Relaxed crystal structures

Hf3TiN2 (Amm2), relaxed in r2SCAN:
{"group": "Amm2", "cell": {"a": 3.198, "b": 7.536, "c": 7.269}, "sites": [["Hf", "2a", 0, 0, 0], ["Hf", "4e", 0.5, 0.2068, 0.298], ["Ti", "2a", 0, 0, 0.5968], ["N", "2a", 0, 0, 0.3058], ["N", "2b", 0.5, 0, 0.7848]]}

TiTaRu2 (Fm-3m), relaxed in r2SCAN:
{"group": "Fm-3m", "cell": {"a": 6.224}, "sites": [["Ti", "4a", 0, 0, 0], ["Ta", "4b", 0.5, 0.5, 0.5], ["Ru", "8c", 0.25, 0.25, 0.25]]}

HfTi2N2 (Immm), relaxed in r2SCAN:
{"group": "Immm", "cell": {"a": 3.118, "b": 4.107, "c": 9.609}, "sites": [["Hf", "2a", 0, 0, 0], ["Ti", "4i", 0, 0, 0.3113], ["N", "4j", 0.5, 0, 0.165]]}

HfTi2N2 (R-3m), relaxed in r2SCAN:
{"group": "R-3m", "cell": {"a": 3.083, "c": 22.092}, "sites": [["Hf", "3a", 0, 0, 0], ["Ti", "6c", 0, 0, 0.2196], ["N", "6c", 0, 0, 0.3937]]}

Ti4TaRe (C2/m), relaxed in r2SCAN:
{"group": "C2/m", "cell": {"a": 9.634, "b": 4.517, "c": 5.53, "beta": 124.32}, "sites": [["Ti", "4i", 0.3064, 0, 0.6577], ["Ti", "4i", 0.346, 0, 0.1857], ["Ta", "2a", 0, 0, 0], ["Re", "2c", 0, 0, 0.5]]}

Ti4TaRe (P4/mmm), relaxed in r2SCAN:
{"group": "P4/mmm", "cell": {"a": 3.196, "c": 9.862}, "sites": [["Ta", "1a", 0, 0, 0], ["Ti", "2h", 0.5, 0.5, 0.1685], ["Ti", "2g", 0, 0, 0.3531], ["Re", "1d", 0.5, 0.5, 0.5]]}
